Relaxed structures from a DFT study of a vacancy of S next to interstitial H in WS2 (P63/mmc); 2H polytype, at the measured lattice

They can include metastable forms, forms that only their symmetry keeps from distorting, and reference structures, such as a clean host or a free molecule. Many lattices were held, and may come from another functional. Learned potentials proposed many of the starting structures, and made any amorphous part.

A supercell with the defect (1 H, 79 S and 40 W atoms, charge +1), relaxed in r2SCAN:
120
Lattice="6.306 -10.9223 0 3.153 0 12.323 -11.0355 -8.1917 0" pbc="T T T"
S -3.156 -18.204 1.511
S -4.731 -15.475 1.512
S -1.578 -15.473 1.513
S -6.307 -12.743 1.512
S -3.154 -12.743 1.514
S 0 -12.742 1.514
S 3.154 -12.741 1.514
S -7.885 -10.012 1.51
S -4.73 -10.012 1.513
S -1.578 -10.013 1.514
S 1.575 -10.013 1.514
S 4.727 -10.017 1.513
S -6.307 -7.281 1.512
S -3.154 -7.282 1.513
S -0.003 -7.283 1.513
S 3.151 -7.284 1.512
S -4.73 -4.55 1.513
S -1.579 -4.551 1.512
S 1.573 -4.551 1.511
S -0.007 -1.818 1.512
W -4.732 -17.294 3.078
W -1.578 -17.294 3.078
W -6.308 -14.564 3.078
W -3.154 -14.563 3.079
W 0 -14.563 3.079
W -7.884 -11.833 3.076
W -4.73 -11.833 3.079
W -1.577 -11.833 3.08
W 1.576 -11.833 3.081
W 4.727 -11.833 3.084
W -9.462 -9.102 3.077
W -6.307 -9.102 3.077
W -3.154 -9.102 3.08
W -0.001 -9.102 3.08
W 3.152 -9.103 3.079
W -4.73 -6.371 3.079
W -1.578 -6.371 3.079
W 1.575 -6.372 3.077
W -3.154 -3.64 3.079
W -0.002 -3.641 3.077
S -3.154 -18.203 4.642
S -4.731 -15.473 4.644
S -1.578 -15.474 4.645
S -6.308 -12.743 4.644
S -3.154 -12.743 4.646
S -0.001 -12.743 4.647
S 3.151 -12.744 4.648
S -7.884 -10.013 4.641
S -4.731 -10.012 4.645
S -1.578 -10.012 4.648
S 1.575 -10.012 4.647
S 4.728 -10.011 4.647
S -6.307 -7.282 4.644
S -3.154 -7.281 4.646
S -0.001 -7.281 4.646
S 3.151 -7.281 4.645
S -4.73 -4.551 4.646
S -1.578 -4.551 4.645
S 1.575 -4.551 4.643
S 0 -1.822 4.645
S 1.583 -0.91 7.613
S -1.594 -17.293 7.668
S -3.147 -14.563 7.698
S -0.002 -14.568 7.697
S 3.156 -14.565 7.693
S 4.746 -11.853 7.665
S -4.722 -11.833 7.698
S -1.571 -11.835 7.699
S 1.587 -11.839 7.694
S -6.311 -9.123 7.668
S -3.153 -9.106 7.696
S 0.006 -9.102 7.691
S 3.167 -9.103 7.686
S 6.334 -9.098 7.667
S -4.733 -6.376 7.69
S -1.575 -6.365 7.691
S 1.586 -6.364 7.685
S 4.746 -6.366 7.694
S -0.006 -3.622 7.665
S 3.174 -3.622 7.667
W 7.888 -10.053 9.208
W 4.766 -10.028 9.236
W -6.332 -7.3 9.239
W 1.584 -4.518 9.235
W 0.043 -1.801 9.207
W 3.122 -1.801 9.208
W -1.579 -15.487 9.265
W 1.577 -15.477 9.26
W -3.148 -12.744 9.268
W 0.008 -12.747 9.264
W 3.174 -12.745 9.26
W -4.738 -10.013 9.264
W -1.572 -10.011 9.261
W 1.589 -10.014 9.254
W -3.152 -7.282 9.258
W 0.007 -7.275 9.253
W 3.167 -7.277 9.252
W 6.319 -7.291 9.264
W -1.565 -4.539 9.258
W 4.731 -4.541 9.263
H 1.581 -0.908 10.215
S -1.603 -17.347 10.807
S -3.148 -14.569 10.833
S 0.002 -14.573 10.828
S 3.161 -14.565 10.825
S -4.728 -11.83 10.832
S -1.567 -11.831 10.83
S 1.595 -11.831 10.824
S 4.796 -11.834 10.803
S 6.341 -9.152 10.805
S -6.361 -9.104 10.806
S -3.155 -9.099 10.825
S 0.014 -9.096 10.82
S 3.182 -9.109 10.808
S -4.747 -6.386 10.814
S -1.568 -6.364 10.82
S 4.734 -6.372 10.824
S 1.587 -6.348 10.807
S 0.036 -3.59 10.802
S 3.13 -3.59 10.804
